Crystal record: NbAuB (P-62m)

This crystal was derived from NbNiB (P-62m; itself a constructed crystal) by replacing Ni by Au.

Structure relaxed by PBEsol in our DFT code. Also run on that structure: the hybrid HSE06 (our DFT code). Relaxed separately: the machine-learned potential MACE-MPA-0 and r2SCAN (our DFT code).

Computing times, on virtual CPUs of a shared AMD EPYC server
Method | k-points | One run
PBEsol (our DFT code) | 7×7×10 | 42 s on 1 CPU
r2SCAN (our DFT code) | 7×7×10 | 62 s on 1 CPU
MS1 (VASP) | 7×7×10 | not given
HSE06 (our DFT code) | 7×7×10 | 1.8 min on 8 CPUs
HISS (our DFT code) | 7×7×10 | 2 min on 8 CPUs
MACE-MPA-0 | n/a | under 1 s on 1 CPU
PBEsol+DMFT (w2dynamics) | 12×8×8 | not given
One run is the wall time to compute the 9-atom cell from scratch, at fixed geometry with those k-points, plus any analysis of its bands, orbitals and charges, which differs between methods. DMFT's k-points and times are for primitive cells, which can have fewer atoms, and one run covers its bands and all the iterations of its loop.

HSE06 tends to make a metal's bands too wide and its moments too large, so a GGA is often nearer to measurement. The density of states is a broadened average over interpolated bands, and can be 20% or more from the value at the Fermi level itself.

The crystal is hexagonal (P-62m). Its primitive cell in extended XYZ format, in Å:
9
Lattice="6.1473 0 0 -3.0736 5.3237 0 0 0 3.6409" pbc="T T T"
B 0 0 0
B 0 3.549 1.82
B 3.074 1.775 1.82
Au 4.515 0 1.82
Au 0.816 1.414 1.82
Au -2.257 3.91 1.82
Nb 2.488 0 0
Nb 1.83 3.169 0
Nb -1.244 2.155 0

Property | PBEsol | HSE06 | MACE-MPA-0 | r2SCAN
Formation energy (eV/atom) | −0.033 | n/a | 0.056 | 0.030
Volume per atom (Å³) | 13.24 | n/a | 13.42 | 13.50
Bulk modulus (GPa) | 241 | n/a | 243 | n/a
Density of states at E_F (states/eV per atom) | 0.71 | 0.55 | n/a | 0.71
Shear modulus (GPa) | 95 | n/a | 72 | n/a
Debye temperature from elasticity (K) | 387 | n/a | 341 | n/a
Highest phonon at Γ (cm⁻¹) | 477 | n/a | 436 | n/a

It has no band gap in PBEsol, and the states at the Fermi level are mainly Nb d. It has none in HSE06 or HISS either. Dynamical mean-field theory (PBEsol+DMFT in w2dynamics; U = 3 eV and J = 0.48 eV on Nb d) describes the paramagnet at 600 K. Such results depend on U and J. The paramagnet is a Fermi liquid. It has a mass enhancement of 1.1 and no large unscreened d moment.

At 0 K, PBEsol finds an imaginary vibration in a supercell of 144 atoms, which may only come from too few k-points.